Relaxed structures from a DFT study of these cases:
- an O vacancy with 2 N in place of 2 O beside it near the interface of amorphous SiO2 on amorphous InGaZnO4
- an O vacancy near the interface of amorphous SiO2 on amorphous InGaZnO4

They can include metastable forms and reference structures, such as a clean host or a free molecule. Learned potentials proposed many of the starting structures, and made any amorphous part.

A periodic cell (Ga20In20N2O147Si35Zn20, charge +1, net moment 1 μB), relaxed in r2SCAN:
244
Lattice="11 0 0 0 11 0 0 0 26.3236" pbc="T T T"
N 4.277 7.454 0.006
O 4.422 3.177 0.103
Si 9.031 9.588 0.119
O 8.392 0.069 0.393
In 4.595 5.426 0.359
O 6.776 1.987 0.477
O 1.463 7.678 0.535
N 7.595 8.618 0.475
Zn 8.814 2.012 0.578
Zn 0.329 5.952 0.629
Ga 6.482 0.196 0.713
O 2.178 2.855 1.075
O 9.359 5.978 1.065
O 10.104 9.143 1.235
O 3.103 10.8 1.173
In 8.697 7.542 2.102
Ga 0.815 8.708 2.07
O 9.011 3.051 2.168
O 0.775 4.925 2.287
In 2.097 1.191 2.372
O 6.002 10.671 2.372
O 4.255 5.321 2.462
Zn 2.577 4.201 2.628
Zn 4.33 9.557 2.562
Ga 10.555 3.642 2.904
O 2.529 8.51 2.946
O 5.944 2.85 3.113
O 0.774 10.408 3.076
O 10.736 7.545 3.189
O 0.464 2.118 3.39
Zn 7.792 2.469 3.51
O 3.128 2.638 3.679
Ga 5.504 4.555 3.666
Zn 3.603 7.017 3.67
O 3.525 10.982 3.703
O 8.025 8.536 3.772
Zn 7.276 10.297 3.838
O 6.961 5.67 3.919
In 5.048 1.3 4.143
Zn 0.54 5.971 4.119
O 8.515 0.778 4.218
O 5.016 8.25 4.19
Ga 2.136 9.92 4.284
In 10.597 0.663 4.646
O 10.164 4.506 4.553
O 2.412 5.778 4.55
Zn 6.666 7.398 4.913
In 9.78 8.252 4.954
O 6.128 10.906 5.304
Ga 2.529 2.201 5.366
O 4.761 4.604 5.391
O 1.662 0.594 5.516
O 7.206 3.076 5.53
In 8.215 4.924 5.5
O 2.586 9.006 5.774
O 10.649 9.859 5.769
Zn 4.92 9.329 5.929
O 4.255 1.943 6.048
O 8.532 6.93 5.954
O 0.175 6.953 6.041
Ga 3.106 5.032 6.142
O 10.056 1.85 6.325
Zn 10.804 3.643 6.331
In 7.893 1.222 6.383
O 1.824 3.596 6.385
Ga 5.545 3.496 6.736
Ga 1.742 7.653 6.663
O 6.159 7.946 6.909
O 9.424 4.737 7.312
O 2.912 6.417 7.306
O 8.176 10.434 7.375
In 1.995 10.533 7.355
Ga 9.95 6.579 7.507
O 6.632 4.894 7.565
O 4.202 10.154 7.587
O 6.139 1.821 7.655
Zn 10.035 9.861 7.672
Ga 4.511 0.961 7.772
O 4.017 3.989 7.924
Ga 7.497 8.796 7.869
O 1.493 8.645 8.249
O 2.737 1.322 8.255
Zn 5.644 6.574 8.331
O 9.223 8.122 8.257
Zn 10.353 1.69 8.384
Ga 2.386 3.116 8.446
O 0.296 0.021 8.51
O 8.481 2.205 8.473
Ga 7.936 4.006 8.622
O 0.352 6.144 8.739
O 0.543 3.253 8.802
Ga 6.81 1.472 9.441
In 2.257 6.939 9.409
O 4.315 7.601 9.417
O 6.834 9.082 9.58
O 5.018 0.689 9.716
Ga 10.741 4.685 9.666
In 4.745 9.574 9.775
O 6.613 3.31 9.927
Zn 4.826 4.104 9.871
O 8.91 4.944 9.906
Zn 0.866 9.657 10.048
O 3.121 3.062 10.25
O 6.231 6.074 10.392
O 3.416 5.572 10.584
O 2.804 10.117 10.714
O 7.649 0.691 10.867
In 3.07 1.134 10.937
In 8.317 9.628 10.939
O 10.258 10.347 10.872
O 1.347 8.002 11.079
Ga 7.882 5.845 11.214
O 0.491 5.003 11.324
Ga 4.74 6.713 11.305
O 9.726 2.55 11.411
Zn 2.306 4.257 11.529
O 8.915 7.305 11.662
Ga 10.517 0.924 11.834
O 1.221 1.623 11.943
In 7.708 2.642 11.854
O 4.747 8.506 11.964
O 5.66 2.518 12.313
In 0.107 6.925 12.361
Zn 10.53 3.869 12.615
O 7.577 4.646 12.58
In 2.66 8.946 12.699
O 7.565 9.482 12.872
O 3.547 1.104 13.013
O 4.532 5.714 13.043
O 9.876 0.084 13.419
O 2.16 6.879 13.359
Si 5.054 1.524 13.484
O 2.412 4.169 13.452
Ga 5.731 9.19 13.478
O 5.887 0.131 13.589
Zn 8.485 7.884 13.56
O 10.251 5.523 13.682
O 10.379 8.42 13.691
O 1.335 10.2 13.71
Zn 7.861 0.196 13.857
In 5.905 4.201 13.875
Si 3.076 5.629 13.862
In 1.855 2.014 13.984
O 8.171 2.12 14.027
O 10.815 2.704 14.124
Si 10.808 9.919 14.128
O 6.559 7.698 14.324
O 4.037 9.211 14.428
O 5.042 2.503 14.742
Si 9.432 2.584 14.972
Si 9.732 5.486 15.214
O 3.379 5.666 15.446
O 8.602 6.672 15.366
O 9.059 4.059 15.538
O 6.333 5.26 15.513
Si 6.942 6.708 15.564
O 10.388 10.074 15.705
O 1.968 1.973 15.977
Si 4.01 9.671 16.002
O 9.707 1.602 16.223
O 10.953 5.738 16.226
O 5.35 10.558 16.189
O 7.877 10.824 16.279
O 2.71 10.501 16.436
Si 9.48 0.053 16.611
O 4.361 3.71 16.944
Si 3.55 5.08 16.948
O 6.587 7.395 16.975
O 4.153 8.418 16.993
Si 6.493 0.181 17.118
Si 2.398 0.954 17.122
O 6.255 1.764 17.334
O 2.066 4.836 17.569
Si 0.582 5.466 17.678
Si 5.187 7.471 17.79
Si 4.901 2.517 17.858
O 4.389 6.081 17.912
O 3.725 1.41 17.958
O 1.236 0.777 18.243
O 9.794 10.804 18.164
O 0.693 6.919 18.384
O 10.617 4.506 18.565
O 6.557 10.472 18.565
Si 10.876 0.611 19.077
O 5.669 8.06 19.224
O 5.272 3.159 19.305
O 10.177 2.03 19.421
O 2.72 8.205 19.568
Si 5.944 9.576 19.748
Si 1.398 7.289 19.772
Si 10.434 3.552 19.854
O 4.476 10.084 20.248
O 0.141 10.802 20.445
O 1.86 5.933 20.517
Si 4.803 3.852 20.666
O 5.019 5.461 20.745
O 0.378 8.16 20.678
O 0.745 3.567 20.781
O 9.243 4.085 20.844
Si 3.442 8.978 20.805
O 3.23 3.635 20.912
O 6.905 9.619 21.033
Si 1.933 4.508 21.26
Si 0.682 9.602 21.369
O 2.277 9.723 21.645
O 4.198 7.862 21.719
O 5.603 3.184 21.885
Si 5.016 6.499 21.98
O 6.575 6.78 22.276
Si 9.051 3.841 22.43
O 6.214 0.695 22.55
Si 6.894 10.221 22.544
O 8.02 2.636 22.686
Si 6.463 2.249 22.843
O 10.947 9.614 22.799
O 1.896 4.859 22.854
O 8.973 7.82 22.895
O 8.463 10.437 22.93
O 10.431 3.504 23.189
O 8.479 5.196 23.193
Si 7.843 6.722 23.237
O 4.331 5.805 23.314
Si 9.495 9.289 23.372
O 6.224 9.219 23.584
Si 2.835 5.568 23.941
O 6.008 2.592 24.36
O 2.281 6.991 24.487
Si 10.835 3.646 24.758
O 7.439 6.809 24.819
O 9.626 9.323 24.991
O 1.177 2.825 25.064
O 10.829 5.215 25.227
O 3.148 1.302 25.326
O 2.962 4.569 25.259
O 2.837 9.505 25.284
In 5.908 8.391 25.388
O 9.438 3.167 25.543
In 8.546 5.173 25.695
Si 2.686 2.852 25.836
Si 2.708 7.932 25.763
Si 5.942 3.023 25.89
O 5.178 10.546 25.9
Si 3.533 10.846 25.94
O 6.534 4.532 26.173

A periodic cell (Ga20In20N2O147Si35Zn20, charge +1, net moment 1 μB), relaxed in HSE06:
244
Lattice="11 0 0 0 11 0 0 0 26.3236" pbc="T T T"
O 4.505 2.946 0.087
O 4.773 10.328 0.143
In 4.684 5.143 0.339
O 6.866 1.624 0.385
N 7.627 9.411 0.424
O 1.605 7.603 0.519
Zn 8.934 2.032 0.592
Zn 0.254 6.037 0.662
Ga 6.438 10.881 0.843
O 9.256 6.232 1
O 2.142 10.614 0.957
O 2.247 2.858 1.078
O 10.252 9.232 1.078
In 8.783 7.956 1.891
Ga 0.991 8.969 1.885
O 8.905 3.152 2.152
In 1.922 1.211 2.333
O 0.695 4.909 2.251
O 4.261 5.309 2.387
O 6.007 10.812 2.604
Zn 2.517 4.225 2.652
Zn 4.525 9.517 2.844
Ga 10.464 3.669 2.911
O 2.636 8.589 2.881
O 5.889 2.861 3.136
O 10.815 7.667 3.072
O 0.703 10.406 3.203
O 0.31 2.102 3.332
O 3.443 0.059 3.463
Zn 7.739 2.478 3.502
Zn 3.549 7.026 3.64
O 3.003 2.65 3.68
Ga 5.469 4.562 3.679
O 8.061 8.612 3.7
O 6.909 5.653 3.963
Zn 0.498 6.046 3.994
Zn 7.298 10.339 4.027
In 4.996 1.28 4.108
O 5.024 8.171 4.226
O 8.484 0.857 4.337
Ga 2.155 9.973 4.258
O 2.374 5.755 4.456
O 10.151 4.552 4.551
In 10.585 0.682 4.698
In 9.847 8.281 4.832
Zn 6.739 7.416 4.874
O 5.975 10.861 5.346
Ga 2.528 2.231 5.391
O 4.699 4.615 5.386
O 1.691 0.604 5.508
In 8.218 4.968 5.479
O 7.191 3.135 5.565
O 2.612 9.042 5.736
O 10.592 9.878 5.785
O 8.566 6.99 5.858
O 4.261 1.963 6.017
O 0.191 7.006 5.999
Zn 4.903 9.288 6.019
Ga 3.047 5.072 6.088
Zn 10.799 3.714 6.331
O 10.104 1.902 6.362
O 1.816 3.635 6.381
In 7.942 1.348 6.463
Ga 1.736 7.715 6.646
Ga 5.524 3.539 6.732
O 6.186 7.974 6.931
O 9.408 4.817 7.296
O 2.891 6.451 7.253
Ga 9.947 6.65 7.449
O 8.148 10.518 7.392
In 1.969 10.575 7.362
O 6.605 4.928 7.585
O 4.154 10.172 7.637
Ga 4.502 0.978 7.741
O 6.118 1.858 7.666
Zn 10.006 9.904 7.66
O 4.01 3.999 7.938
Ga 7.489 8.874 7.875
O 2.727 1.366 8.188
O 9.197 8.16 8.226
O 1.506 8.684 8.234
Zn 10.371 1.742 8.424
Zn 5.674 6.614 8.353
O 0.28 0.042 8.527
O 8.477 2.268 8.472
Ga 2.386 3.141 8.452
Ga 7.911 4.054 8.627
O 0.345 6.21 8.709
O 0.548 3.318 8.802
In 2.26 6.974 9.387
O 4.307 7.631 9.418
Ga 6.754 1.522 9.451
Ga 10.738 4.759 9.639
O 6.82 9.143 9.586
O 4.986 0.718 9.715
Zn 4.801 4.105 9.849
In 4.72 9.604 9.771
O 6.601 3.349 9.939
O 8.91 4.953 9.908
Zn 0.86 9.675 10.072
O 3.1 3.055 10.259
O 6.251 6.134 10.401
O 3.417 5.594 10.557
O 2.806 10.141 10.737
O 7.634 0.74 10.839
In 8.291 9.711 10.932
O 10.244 10.366 10.895
In 3.088 1.148 10.987
O 1.355 8.001 11.081
Ga 7.89 5.854 11.218
O 0.479 5.025 11.309
Ga 4.739 6.727 11.294
O 9.741 2.527 11.447
Zn 2.298 4.294 11.506
O 8.942 7.283 11.679
Ga 10.54 0.917 11.891
In 7.729 2.646 11.86
O 1.241 1.606 11.989
O 4.736 8.505 11.981
O 5.694 2.5 12.321
In 0.103 6.927 12.363
Zn 10.546 3.867 12.617
O 7.575 4.641 12.566
In 2.67 8.923 12.708
O 7.558 9.499 12.849
O 3.573 1.135 13.042
O 4.535 5.706 13.026
O 2.417 4.173 13.43
O 2.174 6.87 13.363
O 9.896 0.058 13.456
Si 5.086 1.533 13.503
Zn 8.492 7.899 13.54
Ga 5.737 9.191 13.485
O 5.896 0.131 13.635
O 10.271 5.511 13.693
O 10.383 8.4 13.707
O 1.349 10.148 13.715
Zn 7.872 0.185 13.899
In 5.919 4.217 13.859
Si 3.09 5.62 13.855
In 1.888 2.059 14.002
O 8.206 2.105 14.024
O 10.839 2.698 14.137
Si 10.83 9.889 14.149
O 6.607 7.717 14.332
O 4.057 9.202 14.442
O 5.083 2.533 14.74
Si 9.456 2.565 14.977
Si 9.749 5.466 15.221
O 3.405 5.615 15.435
O 8.627 6.652 15.383
O 9.079 4.037 15.542
O 6.348 5.275 15.487
Si 6.975 6.709 15.563
O 10.421 10.042 15.725
O 2.033 1.961 15.979
Si 4.033 9.643 16.018
O 9.725 1.57 16.218
O 10.972 5.702 16.23
O 5.389 10.496 16.229
O 7.909 10.783 16.305
O 2.75 10.491 16.459
Si 9.512 0.025 16.619
Si 3.58 5.042 16.94
O 4.405 3.682 16.971
O 6.602 7.386 16.971
O 4.152 8.377 16.991
Si 6.528 0.13 17.149
Si 2.441 0.948 17.131
O 6.288 1.713 17.333
O 2.095 4.802 17.552
Si 0.611 5.423 17.672
Si 5.2 7.44 17.779
Si 4.952 2.483 17.869
O 4.412 6.048 17.897
O 3.762 1.395 17.98
O 1.263 0.788 18.232
O 9.835 10.778 18.167
O 0.722 6.868 18.385
O 10.66 4.458 18.564
O 6.587 10.438 18.605
Si 10.913 0.595 19.069
O 5.679 8.018 19.213
O 5.377 3.109 19.307
O 10.185 1.995 19.421
O 2.74 8.135 19.582
Si 1.409 7.236 19.778
Si 5.961 9.518 19.763
Si 10.473 3.509 19.853
O 4.494 10.017 20.265
O 0.202 10.782 20.424
Si 4.875 3.815 20.646
O 1.836 5.883 20.552
O 0.387 8.133 20.648
O 5.098 5.422 20.721
O 0.8 3.478 20.758
O 3.292 3.611 20.809
Si 3.458 8.912 20.814
O 9.312 4.07 20.853
O 6.907 9.51 21.058
Si 1.982 4.429 21.22
Si 0.704 9.567 21.341
O 2.293 9.659 21.647
O 4.196 7.783 21.725
O 5.63 3.172 21.906
Si 5.059 6.45 21.958
O 6.59 6.801 22.278
O 6.282 0.677 22.395
Si 9.1 3.812 22.433
Si 6.88 10.183 22.536
O 8.077 2.597 22.646
O 10.938 9.581 22.746
Si 6.525 2.201 22.798
O 2.004 4.697 22.828
O 8.995 7.728 22.807
O 8.435 10.316 22.98
O 10.476 3.532 23.212
O 8.46 5.138 23.18
Si 7.87 6.658 23.206
O 4.423 5.701 23.284
Si 9.514 9.18 23.336
O 6.062 9.344 23.625
Si 2.949 5.399 23.897
O 6.08 2.428 24.334
O 2.378 6.822 24.43
Si 10.865 3.707 24.785
O 7.445 6.779 24.793
O 9.662 9.059 24.928
O 1.191 2.847 25.09
O 3.123 4.424 25.224
O 10.91 5.271 25.241
O 2.817 9.354 25.163
O 3.072 1.168 25.384
In 6.198 8.461 25.407
O 9.447 3.308 25.561
In 8.538 5.181 25.748
Si 2.699 7.82 25.651
Si 2.695 2.744 25.836
Si 6.031 2.751 25.89
Si 3.207 10.688 26.044
N 4.404 7.245 26.057
O 9.5 0.45 26.191
O 6.601 4.29 26.197
Si 9.288 9.907 26.246

A periodic cell (Ga20In20N2O147Si35Zn20, charge +1, net moment 1 μB), relaxed in HSE06:
244
Lattice="11 0 0 0 11 0 0 0 26.3236" pbc="T T T"
N 4.484 7.324 0.005
O 4.714 10.394 0.01
Si 9.366 9.995 0.104
N 7.572 9.652 0.224
O 6.837 1.769 0.337
O 4.653 3.371 0.427
O 9.668 0.471 0.513
Zn 0.455 5.819 0.535
Zn 8.869 2.13 0.626
In 4.937 5.415 0.563
O 1.632 7.468 0.56
Ga 6.303 0.062 0.695
O 2.099 2.583 0.796
O 2.081 10.444 0.834
O 9.499 6.025 0.954
O 10.243 9.005 1.063
Ga 1.104 8.869 1.828
In 9.134 7.576 2.08
In 1.878 1.044 2.243
O 8.97 3.225 2.201
Zn 2.706 3.922 2.229
O 0.91 4.797 2.242
O 6.049 10.701 2.455
O 4.219 5.273 2.568
Zn 4.574 9.38 2.729
Ga 10.582 3.628 2.912
O 2.698 8.489 2.87
O 0.754 10.297 3.145
O 5.952 2.767 3.173
O 10.94 7.541 3.194
O 0.362 2.026 3.306
O 3.487 10.949 3.33
O 3.042 2.526 3.523
Zn 7.82 2.482 3.532
O 8.178 8.575 3.546
Ga 5.503 4.458 3.717
Zn 3.62 6.931 3.662
O 6.97 5.547 3.866
Zn 7.381 10.303 3.873
In 5.016 1.161 4.038
Zn 0.695 5.923 4.034
O 5.106 8.129 4.191
Ga 2.224 9.888 4.213
O 8.534 0.816 4.307
O 10.271 4.536 4.541
In 10.633 0.631 4.678
Zn 6.796 7.366 4.701
O 2.401 6.121 4.914
In 9.896 8.216 4.919
O 6.068 10.779 5.24
Ga 2.563 2.193 5.273
O 1.751 0.544 5.427
O 4.741 4.551 5.408
In 8.305 4.97 5.444
O 7.289 3.131 5.573
O 8.453 7.005 5.732
O 2.672 8.998 5.721
O 10.632 9.857 5.775
O 4.285 1.884 5.93
Zn 4.999 9.238 5.995
O 0.166 6.98 6.129
O 10.14 1.865 6.339
O 1.855 3.577 6.299
Ga 3.16 4.988 6.279
In 7.984 1.284 6.428
Zn 10.844 3.677 6.356
Ga 1.884 7.531 6.525
Ga 5.617 3.489 6.716
O 6.18 7.951 7.008
O 9.438 4.827 7.285
In 2.005 10.47 7.297
O 2.991 6.382 7.441
O 8.204 10.47 7.384
O 6.145 1.809 7.616
O 6.611 4.889 7.613
Ga 10.083 6.596 7.616
O 4.222 10.137 7.605
Ga 4.511 0.95 7.681
Zn 10.058 9.825 7.658
O 4.007 3.901 7.89
Ga 7.512 8.842 7.883
O 2.738 1.285 8.136
O 9.214 8.1 8.217
O 1.544 8.594 8.165
Zn 10.384 1.659 8.389
Zn 5.697 6.616 8.396
O 8.499 2.239 8.453
Ga 2.394 3.038 8.454
O 0.33 10.979 8.498
Ga 7.949 4.034 8.617
O 0.558 3.252 8.764
O 0.401 6.12 8.845
Ga 6.776 1.506 9.429
In 2.305 6.98 9.415
O 4.347 7.644 9.514
O 6.867 9.164 9.597
O 5.008 0.725 9.69
Ga 10.786 4.639 9.724
In 4.762 9.619 9.749
Zn 4.816 4.092 9.834
O 6.614 3.328 9.921
O 8.953 4.905 9.921
Zn 0.918 9.668 10.05
O 3.112 3.019 10.244
O 6.308 6.151 10.411
O 3.506 5.555 10.568
O 7.659 0.749 10.836
O 2.851 10.134 10.753
In 8.334 9.724 10.936
O 10.291 10.374 10.882
In 3.146 1.131 11.023
O 1.389 8.004 11.098
Ga 7.94 5.851 11.218
Ga 4.793 6.738 11.316
O 9.782 2.525 11.448
O 0.548 4.969 11.362
Zn 2.383 4.282 11.534
O 8.989 7.281 11.676
In 7.756 2.654 11.842
Ga 10.589 0.912 11.893
O 1.289 1.599 12.012
O 4.766 8.504 12.048
O 5.729 2.502 12.34
In 0.139 6.918 12.365
O 7.602 4.639 12.564
Zn 10.578 3.846 12.652
In 2.709 8.92 12.744
O 7.589 9.502 12.846
O 3.622 1.143 13.078
O 4.584 5.723 13.061
O 2.208 6.864 13.378
O 9.938 0.053 13.453
Si 5.136 1.548 13.538
O 2.485 4.174 13.462
Zn 8.522 7.904 13.54
Ga 5.766 9.204 13.529
O 5.943 0.141 13.667
O 10.239 5.511 13.656
O 10.414 8.393 13.714
O 1.38 10.136 13.76
Zn 7.919 0.199 13.853
In 5.972 4.237 13.888
Si 3.139 5.631 13.888
In 1.931 2.071 14.018
O 8.25 2.111 14.022
O 10.88 2.693 14.166
Si 10.852 9.881 14.171
O 6.661 7.759 14.387
O 4.09 9.224 14.506
O 5.147 2.553 14.771
Si 9.488 2.563 14.994
Si 9.771 5.47 15.2
O 8.667 6.659 15.414
O 6.378 5.309 15.518
O 3.445 5.654 15.471
O 9.114 4.04 15.552
Si 7.02 6.738 15.61
O 10.394 10.033 15.736
O 2.115 2.004 15.986
O 0.056 5.717 16.126
Si 4.064 9.691 16.075
O 9.743 1.562 16.229
O 5.391 10.591 16.267
O 7.911 10.799 16.421
O 2.76 10.515 16.518
Si 9.52 0.024 16.661
O 4.393 3.727 17.037
Si 3.608 5.113 16.992
O 6.665 7.412 17.027
O 4.23 8.446 17.074
Si 6.524 0.19 17.22
Si 2.475 0.995 17.155
O 6.311 1.78 17.403
O 2.112 4.96 17.607
Si 0.609 5.541 17.616
Si 5.27 7.487 17.844
Si 4.961 2.53 17.929
O 4.477 6.096 17.944
O 3.789 1.421 18.023
O 1.269 0.912 18.228
O 9.901 10.798 18.203
O 0.613 7.027 18.261
O 10.624 4.584 18.477
O 6.507 10.506 18.683
Si 10.916 0.738 19.058
O 10.099 2.115 19.288
O 5.739 8.052 19.293
O 5.349 3.135 19.389
O 2.642 8.121 19.596
Si 10.38 3.624 19.747
Si 1.186 7.419 19.7
Si 5.911 9.572 19.845
O 4.409 9.964 20.324
O 0.201 8.454 20.45
O 0.256 0.08 20.488
O 3.146 4.1 20.456
Si 4.725 3.903 20.641
O 1.337 6.08 20.58
O 0.689 3.552 20.68
O 9.175 4.202 20.688
Si 3.369 8.852 20.848
O 5.317 5.401 20.86
Si 1.783 4.631 21.096
O 6.822 9.685 21.162
Si 0.645 9.758 21.307
O 2.22 9.637 21.668
O 4.061 7.684 21.755
O 4.987 3.056 21.991
Si 5.019 6.425 22.068
Si 8.855 4.001 22.253
O 7.585 3.045 22.429
O 6.457 6.987 22.506
O 6.141 0.836 22.587
Si 6.833 10.385 22.628
O 1.897 4.768 22.701
O 10.888 9.764 22.717
Si 6.168 2.407 22.859
O 8.898 8.028 22.868
O 10.163 3.45 23.02
O 8.408 10.628 22.961
O 8.517 5.406 23.058
O 4.364 5.567 23.311
Si 7.852 6.882 23.261
Si 9.46 9.48 23.349
O 6.152 9.498 23.766
Si 2.91 5.101 23.888
O 5.898 2.731 24.421
Si 10.564 3.481 24.588
O 2.947 3.771 24.831
O 2.429 6.377 24.774
O 0.736 2.42 24.873
O 7.56 6.923 24.877
O 9.658 9.476 24.942
O 2.851 9.103 25.115
O 2.918 0.976 25.181
O 10.855 4.984 25.166
O 9.147 3.178 25.361
In 6.021 8.425 25.433
Si 2.238 2.441 25.501
In 8.626 5.228 25.635
Si 2.859 7.595 25.771
Si 3.131 10.52 25.904
Si 6.029 3.027 25.993
O 6.782 4.486 26.264

A periodic cell (Ga20In20N2O147Si35Zn20), relaxed in HSE06:
244
Lattice="11 0 0 0 11 0 0 0 26.3236" pbc="T T T"
O 6.804 4.423 0.024
O 4.818 10.409 0.081
O 6.895 1.688 0.434
O 4.681 3.286 0.438
N 7.678 9.445 0.427
In 4.912 5.354 0.502
Zn 8.935 2.078 0.565
Zn 0.366 5.991 0.602
O 1.665 7.523 0.568
Ga 6.477 10.919 0.81
O 2.116 2.668 0.861
O 2.187 10.525 0.899
O 9.408 6.235 0.996
O 10.316 9.194 1.052
In 8.842 7.951 1.852
Ga 1.049 8.878 1.864
O 9.013 3.199 2.129
O 0.872 4.862 2.246
In 1.924 1.095 2.275
Zn 2.671 4.006 2.282
O 4.215 5.308 2.554
O 6.019 10.776 2.572
Zn 4.543 9.444 2.748
Ga 10.584 3.657 2.903
O 2.688 8.539 2.894
O 10.898 7.622 3.082
O 5.954 2.831 3.187
O 0.751 10.361 3.167
O 0.377 2.069 3.323
O 3.484 0 3.434
Zn 7.811 2.477 3.42
O 3.048 2.587 3.552
Ga 5.479 4.513 3.728
Zn 3.627 6.979 3.655
O 8.121 8.59 3.659
O 6.926 5.612 3.939
Zn 7.358 10.318 3.946
Zn 0.658 6.017 3.958
In 5.036 1.217 4.067
O 5.091 8.197 4.24
Ga 2.2 9.917 4.23
O 8.521 0.862 4.263
O 10.249 4.559 4.528
In 10.613 0.657 4.671
Zn 6.786 7.397 4.829
In 9.89 8.213 4.819
O 2.376 6.143 4.867
Ga 2.54 2.214 5.279
O 6.113 10.888 5.346
O 4.701 4.577 5.416
In 8.299 4.958 5.414
O 1.704 0.586 5.469
O 7.234 3.157 5.607
O 2.626 9.038 5.746
O 10.543 9.869 5.745
O 8.535 6.978 5.824
O 4.253 1.909 5.955
Zn 4.99 9.296 5.993
O 0.159 7.016 6.082
Ga 3.106 5.02 6.24
O 10.086 1.885 6.328
O 1.827 3.596 6.31
Zn 10.817 3.688 6.33
In 7.911 1.287 6.394
Ga 1.847 7.566 6.527
Ga 5.582 3.523 6.725
O 6.195 7.97 6.969
O 9.405 4.81 7.289
In 1.982 10.503 7.312
O 2.954 6.403 7.418
Ga 9.983 6.634 7.508
O 8.164 10.527 7.454
O 6.107 1.848 7.643
Zn 10.024 9.852 7.625
O 4.209 10.156 7.606
Ga 4.492 0.971 7.693
O 6.562 4.918 7.651
O 3.975 3.929 7.902
Ga 7.5 8.869 7.888
O 2.726 1.295 8.189
O 9.194 8.138 8.245
O 1.532 8.626 8.186
Zn 10.346 1.683 8.363
Zn 5.677 6.629 8.379
O 0.292 0.002 8.489
O 8.465 2.248 8.458
Ga 2.37 3.061 8.45
Ga 7.924 4.043 8.606
O 0.536 3.27 8.764
O 0.34 6.17 8.772
Ga 6.777 1.506 9.421
In 2.268 6.975 9.393
O 4.328 7.64 9.487
O 6.83 9.136 9.602
O 5 0.717 9.706
Ga 10.752 4.696 9.66
In 4.734 9.616 9.742
Zn 4.801 4.096 9.818
O 6.598 3.327 9.937
O 8.921 4.902 9.924
Zn 0.888 9.648 10.018
O 3.097 3.031 10.248
O 6.28 6.144 10.422
O 3.463 5.57 10.561
O 2.826 10.126 10.743
O 7.644 0.736 10.836
In 8.315 9.709 10.912
O 10.275 10.347 10.88
In 3.123 1.128 10.99
O 1.371 7.992 11.094
Ga 7.913 5.841 11.219
O 0.511 4.982 11.321
Ga 4.762 6.733 11.302
O 9.759 2.505 11.448
Zn 2.342 4.288 11.514
O 8.969 7.267 11.677
In 7.737 2.655 11.826
Ga 10.568 0.895 11.873
O 1.267 1.584 11.994
O 4.743 8.492 12.037
O 5.718 2.499 12.348
In 0.117 6.906 12.352
Zn 10.564 3.837 12.619
O 7.59 4.633 12.572
In 2.687 8.91 12.721
O 7.567 9.49 12.828
O 3.602 1.133 13.053
O 4.559 5.706 13.053
O 9.921 0.04 13.442
O 2.448 4.166 13.443
O 2.188 6.856 13.383
Si 5.111 1.535 13.529
Zn 8.505 7.898 13.53
Ga 5.75 9.19 13.513
O 5.92 0.13 13.657
O 10.243 5.493 13.657
O 10.397 8.381 13.706
O 1.365 10.124 13.746
Zn 7.898 0.192 13.817
In 5.947 4.22 13.877
Si 3.115 5.614 13.879
In 1.912 2.058 13.996
O 8.229 2.096 14.014
O 10.863 2.686 14.148
Si 10.838 9.869 14.155
O 6.654 7.749 14.384
O 4.079 9.207 14.49
O 5.106 2.538 14.766
Si 9.473 2.546 14.977
Si 9.763 5.447 15.197
O 8.659 6.637 15.411
O 9.097 4.021 15.542
O 6.363 5.294 15.503
O 3.431 5.609 15.463
Si 7.01 6.719 15.601
O 10.391 10.018 15.722
O 2.104 1.983 15.968
O 0.04 5.676 16.14
Si 4.059 9.669 16.058
O 9.735 1.545 16.212
O 5.387 10.565 16.259
O 7.904 10.776 16.399
O 2.755 10.495 16.494
Si 9.511 0.007 16.64
Si 3.605 5.075 16.985
O 6.652 7.385 17.021
Si 2.47 0.972 17.134
O 4.419 3.708 17.053
O 4.22 8.423 17.052
Si 6.523 0.16 17.21
O 6.309 1.75 17.396
O 2.111 4.883 17.594
Si 0.612 5.482 17.622
Si 5.254 7.468 17.835
Si 4.963 2.496 17.939
O 4.449 6.083 17.931
O 3.781 1.396 18.004
O 1.266 0.871 18.207
O 9.888 10.769 18.179
O 0.653 6.967 18.263
O 10.626 4.539 18.495
O 6.521 10.475 18.67
Si 10.918 0.683 19.043
O 10.124 2.066 19.295
O 5.726 8.037 19.28
O 5.353 3.065 19.41
O 2.67 8.132 19.564
Si 1.257 7.353 19.692
Si 10.389 3.574 19.766
Si 5.924 9.553 19.843
O 4.426 9.968 20.317
O 0.251 10.983 20.449
O 1.51 6.002 20.529
O 0.245 8.339 20.469
O 3.16 3.873 20.59
O 0.691 3.526 20.703
Si 4.759 3.818 20.69
O 9.179 4.114 20.711
O 5.227 5.368 20.809
Si 3.385 8.851 20.832
Si 1.824 4.553 21.141
O 6.84 9.658 21.153
Si 0.647 9.679 21.295
O 4.072 7.677 21.724
O 2.226 9.617 21.653
O 5.168 3.043 22.037
Si 5.01 6.402 22.029
Si 8.912 3.91 22.293
O 6.478 6.91 22.401
O 7.748 2.831 22.497
O 6.154 0.742 22.659
O 1.891 4.769 22.741
O 10.867 9.688 22.683
Si 6.82 10.275 22.665
O 8.908 7.887 22.769
Si 6.284 2.31 22.928
O 8.46 5.294 23.034
O 8.39 10.47 23.046
O 10.269 3.499 23.058
Si 7.837 6.779 23.213
O 4.364 5.57 23.286
Si 9.464 9.31 23.333
O 6.086 9.343 23.723
Si 2.909 5.181 23.907
O 6.014 2.66 24.483
Si 10.629 3.57 24.638
O 2.438 6.509 24.707
O 7.535 6.841 24.821
O 0.823 2.526 24.925
O 2.993 3.906 24.925
O 9.704 9.154 24.907
O 10.869 5.076 25.231
O 2.919 9.185 25.174
O 3.019 1.067 25.264
O 9.2 3.25 25.379
In 6.139 8.428 25.507
Si 2.317 2.531 25.574
In 8.622 5.251 25.736
Si 2.9 7.655 25.779
Si 3.238 10.59 25.975
Si 6.09 2.939 26.069
O 9.595 0.475 26.305
N 4.518 7.298 26.314
Si 9.337 9.936 26.27
